Relaxed surfaces of BiAlZnSe4 (P4/nnc)

Miller indices refer to the conventional cell with roughly a = 7.3 Å, c = 12.7 Å. A slab's termination, or an adsorbate's site, needn't be the most stable one. Unless it was free, the lattice is the bulk crystal's, which may come from another functional.

A (101) slab (8 Al, 8 Bi, 32 Se and 8 Zn atoms), relaxed in r2SCAN+rVV10 with the first 22 atoms held:
56
Lattice="7.3438 0 0 0 14.6702 0 0 0 26.2675" pbc="T T F"
Zn 5.508 4.578 10.741
Zn 1.836 11.913 10.741
Se 4.201 2.522 11.074
Se 3.143 9.857 11.074
Se 0.519 1.997 11.981
Se 6.825 9.332 11.981
Al 5.508 7.326 12.331
Al 1.836 14.661 12.331
Se 6.825 5.32 12.68
Se 0.519 12.655 12.68
Se 3.143 4.796 13.587
Se 4.201 12.131 13.587
Zn 1.836 2.74 13.92
Zn 5.508 10.075 13.92
Se 3.153 0.689 14.244
Bi 5.508 3.224 14.2
Se 4.191 8.024 14.244
Bi 1.836 10.56 14.2
Se 6.815 0.164 15.151
Se 0.529 7.499 15.151
Al 1.836 5.488 15.509
Al 5.508 12.823 15.509
Se 4.17 1.188 7.161
Se 3.173 8.523 7.161
Se 2.93 4.532 7.732
Se 4.414 11.867 7.732
Zn 1.812 6.587 7.774
Zn 5.532 13.923 7.774
Bi 4.976 6.434 8.041
Bi 2.368 13.769 8.041
Se 6.768 3.965 8.696
Se 0.576 11.3 8.696
Al 5.484 1.949 9.063
Al 1.86 9.284 9.063
Se 7.009 0.108 9.361
Se 0.334 7.443 9.361
Se 4.013 6.574 10.548
Se 3.331 13.909 10.548
Bi 1.892 4.104 10.598
Bi 5.452 11.439 10.598
Se 0.514 3.529 15.835
Se 6.829 10.864 15.835
Se 4.361 2.941 16.744
Se 2.983 10.276 16.744
Bi 1.512 0.129 17.179
Bi 5.832 7.464 17.179
Zn 5.454 0.744 17.269
Zn 1.89 8.079 17.269
Se 3.12 6.047 17.447
Se 4.224 13.382 17.447
Al 6.397 3.523 17.866
Al 0.947 10.858 17.866
Se 6.772 5.588 18.834
Se 0.572 12.923 18.834
Se 7.059 1.562 18.987
Se 0.285 8.898 18.987

A (110) slab (8 Al, 8 Bi, 32 Se and 8 Zn atoms), relaxed in r2SCAN+rVV10 with the first 12 atoms held:
56
Lattice="10.3857 0 0 0 12.6997 0 0 0 24.8457" pbc="T T F"
Se 2.589 1.613 11.682
Se 7.797 4.737 11.682
Se 2.604 7.963 11.682
Se 7.782 11.086 11.682
Bi 5.193 0.56 12.423
Bi 5.193 5.79 12.423
Bi 0 6.91 12.423
Bi 0 12.14 12.423
Se 7.797 1.613 13.164
Se 2.589 4.737 13.164
Se 7.782 7.963 13.164
Se 2.604 11.086 13.164
Se 2.724 1.651 7.885
Se 7.936 4.672 7.902
Bi 0.002 6.245 7.923
Se 2.469 8.001 7.885
Se 7.642 11.021 7.902
Bi 5.191 12.595 7.923
Zn 2.289 0.112 9.733
Zn 7.423 6.238 9.736
Zn 2.904 6.461 9.733
Zn 8.155 12.588 9.736
Se 6.155 1.585 9.819
Al 2.775 3.096 9.776
Al 8.127 3.228 9.806
Se 4.545 4.704 9.821
Se 9.424 7.935 9.819
Al 2.418 9.446 9.776
Al 7.451 9.578 9.806
Se 0.648 11.054 9.821
Se 9.809 1.588 9.903
Se 5.77 7.938 9.903
Se 0.901 4.783 9.978
Se 4.292 11.132 9.978
Se 0.901 1.567 14.868
Se 9.809 4.762 14.943
Se 4.292 7.917 14.868
Se 5.77 11.112 14.943
Se 4.545 1.645 15.025
Al 8.127 3.122 15.04
Se 6.155 4.764 15.027
Se 0.648 7.995 15.025
Al 7.451 9.472 15.04
Se 9.424 11.114 15.027
Zn 7.423 0.111 15.109
Al 2.775 3.254 15.069
Zn 2.289 6.238 15.113
Zn 8.155 6.461 15.109
Al 2.418 9.604 15.069
Zn 2.904 12.588 15.113
Bi 0.002 0.105 16.922
Se 7.936 1.678 16.943
Bi 5.191 6.454 16.922
Se 7.642 8.028 16.943
Se 2.724 4.698 16.96
Se 2.469 11.048 16.96

A (211) slab (16 Al, 16 Bi, 64 Se and 16 Zn atoms), relaxed in r2SCAN+rVV10 with the first 54 atoms held:
112
Lattice="14.6702 0 0 -7.3176 14.6833 0 0 0 29.0488" pbc="T T F"
Se -0.689 14.248 11.529
Se 7.517 8.837 11.624
Se -4.796 13.675 11.848
Se 3.494 8.216 11.982
Zn 6.416 3.215 12.14
Zn 2.757 10.557 12.14
Bi -0.434 2.972 12.28
Se 5.674 5.553 12.311
Bi -4.093 10.314 12.28
Se 13.964 0.084 12.427
Se 1.662 4.947 12.66
Se 2.539 14.204 12.764
Al 9.164 1.839 12.935
Al 5.506 9.18 12.935
Se 4.813 11.498 13.105
Se -1.662 6.072 13.209
Se 0.707 10.935 13.442
Bi 4.093 0.705 13.589
Se 8.997 5.466 13.559
Bi 0.434 8.047 13.589
Zn 11.913 0.462 13.729
Zn 8.254 7.804 13.729
Se 11.176 2.803 13.887
Se -2.522 12.028 14.021
Se 7.153 2.182 14.245
Se 8.042 11.454 14.341
Al 11.003 6.428 14.524
Al 7.344 13.769 14.524
Se 10.305 8.743 14.708
Se 3.841 3.332 14.803
Se 6.198 8.17 15.027
Se -0.182 2.711 15.162
Zn -0.919 5.051 15.319
Zn -4.578 12.393 15.319
Se 1.997 0.047 15.49
Bi 6.901 4.809 15.459
Bi 3.242 12.15 15.459
Se 2.97 9.262 15.607
Se 5.338 14.126 15.84
Se -1.137 8.699 15.944
Al 1.829 3.675 16.114
Al -1.829 11.017 16.114
Se 1.137 5.993 16.284
Se 9.332 0.566 16.389
Se 11.7 5.43 16.622
Se -1.997 14.645 16.738
Bi 11.428 2.542 16.769
Bi 7.769 9.883 16.769
Zn 4.578 2.299 16.909
Zn 0.919 9.641 16.909
Se 0.182 11.981 17.066
Se 8.472 6.522 17.201
Se -3.841 11.36 17.425
Se 4.365 5.949 17.52
Se -2.451 8.108 7.712
Bi -3.136 11.016 8.042
Se 8.074 6.85 8.169
Se -3.726 13.914 8.31
Se 5.321 9.82 8.557
Zn 10.103 8.044 8.835
Se 7.017 13.439 8.798
Zn 13.742 1.078 9.108
Se 3.114 5.578 9.192
Al 7.326 8.843 9.172
Se 9.177 10.531 9.209
Bi 3.144 8.396 9.32
Se 11.485 1.385 9.623
Se -1.205 4.827 9.648
Al -5.665 14.422 9.701
Al -1.811 7.112 9.842
Se 1.087 2.122 9.863
Se 2.121 11.608 9.969
Zn 0.896 5.765 10.393
Se -1.95 10.991 10.495
Zn -2.702 13.572 10.478
Bi 4.477 13.626 10.568
Se 0.186 8.187 10.717
Se 8.46 2.857 10.76
Bi 8.211 5.626 10.853
Se 10.834 7.559 11.137
Se 4.365 2.265 11.174
Al 3.653 4.557 11.34
Al 0.232 12.112 11.359
Al 7.341 0.957 17.709
Al 3.445 8.085 17.689
Se 6.629 3.249 17.874
Se 7.512 12.638 17.912
Bi -4.535 14.572 18.196
Se 2.534 2.657 18.288
Se 3.49 12.01 18.332
Bi -0.8 6.571 18.481
Zn 6.378 6.625 18.571
Se 5.627 9.206 18.553
Zn 2.78 14.432 18.656
Se 1.555 8.589 19.08
Se 9.907 3.392 19.186
Al 5.487 13.085 19.207
Al 9.341 5.775 19.348
Se 12.199 0.686 19.401
Se -0.491 4.129 19.426
Bi 0.532 11.801 19.728
Se 9.169 9.666 19.84
Zn 11.922 4.436 19.941
Al -3.65 11.354 19.877
Se 0.562 14.619 19.857
Zn 8.244 12.154 20.214
Se -3.341 6.758 20.25
Se -1.645 10.377 20.492
Se 7.403 6.284 20.738
Se -4.397 13.347 20.88
Bi 6.812 9.181 21.007
Se 6.128 12.089 21.337
